Relaxed structures: Fm-3m NbC(100) on P63/mmc La(0001)

6 cells of NbC(100) on 5 of La(0001), with [01-1] along [1-100]; the film is strained by +2.6% and −1.2% in the plane and +0.0% along its normal. The learned potential PET-MAD placed the film on the substrate, for up to three pairs of terminations. DFT then relaxed up to 6 Å on each side of the interface, with the rest of the substrate held and the rest of the film rigid, and the same atoms of each slab alone.

The strained slab of Fm-3m NbC(100) alone (36 C and 36 Nb atoms), relaxed in r2SCAN+rVV10:
72
Lattice="0 6.4957 0 -9.3757 -3.2478 0 0 0 25.6" pbc="T T F"
C -8.755 -2.781 7.198
C -8.755 0.467 7.198
C -5.629 0.467 7.198
C -2.504 0.467 7.198
C -5.629 3.715 7.198
C -2.504 3.715 7.198
Nb -7.192 -1.157 7.372
Nb -4.067 -1.157 7.372
Nb -7.192 2.091 7.372
Nb -4.067 2.091 7.372
Nb -0.942 2.091 7.372
Nb -0.942 5.339 7.372
C -7.192 -1.157 9.436
C -4.067 -1.157 9.436
C -7.192 2.091 9.436
C -4.067 2.091 9.436
C -0.942 2.091 9.436
C -0.942 5.339 9.436
Nb -8.755 -2.781 9.504
Nb -8.755 0.467 9.504
Nb -5.63 0.467 9.504
Nb -2.504 0.467 9.504
Nb -5.63 3.715 9.504
Nb -2.504 3.715 9.504
C -8.756 -2.781 11.717
Nb -7.193 -1.157 11.673
Nb -4.068 -1.157 11.673
C -8.756 0.467 11.717
C -5.63 0.467 11.717
C -2.505 0.467 11.717
Nb -7.193 2.091 11.673
Nb -4.068 2.091 11.673
Nb -0.943 2.091 11.673
C -5.63 3.715 11.717
C -2.505 3.715 11.717
Nb -0.943 5.339 11.673
Nb -8.755 -2.781 13.924
C -7.192 -1.157 13.924
C -4.067 -1.157 13.924
Nb -8.755 0.467 13.924
Nb -5.63 0.467 13.924
Nb -2.505 0.467 13.924
C -7.192 2.091 13.924
C -4.067 2.091 13.924
C -0.942 2.091 13.924
Nb -5.63 3.715 13.924
Nb -2.505 3.715 13.924
C -0.942 5.339 13.924
Nb -7.19 -1.156 16.119
Nb -4.065 -1.156 16.119
Nb -7.19 2.092 16.119
Nb -4.065 2.092 16.119
Nb -0.94 2.092 16.119
Nb -0.94 5.34 16.119
C -8.753 -2.781 16.176
C -8.753 0.467 16.176
C -5.628 0.467 16.176
C -2.502 0.467 16.176
C -5.628 3.715 16.176
C -2.502 3.715 16.176
Nb -8.751 -2.778 18.234
Nb -8.751 0.47 18.234
Nb -5.626 0.47 18.234
Nb -2.501 0.47 18.234
Nb -5.626 3.718 18.234
Nb -2.501 3.718 18.234
C -7.188 -1.157 18.443
C -4.063 -1.157 18.443
C -7.188 2.091 18.443
C -4.063 2.091 18.443
C -0.937 2.091 18.443
C -0.937 5.339 18.443
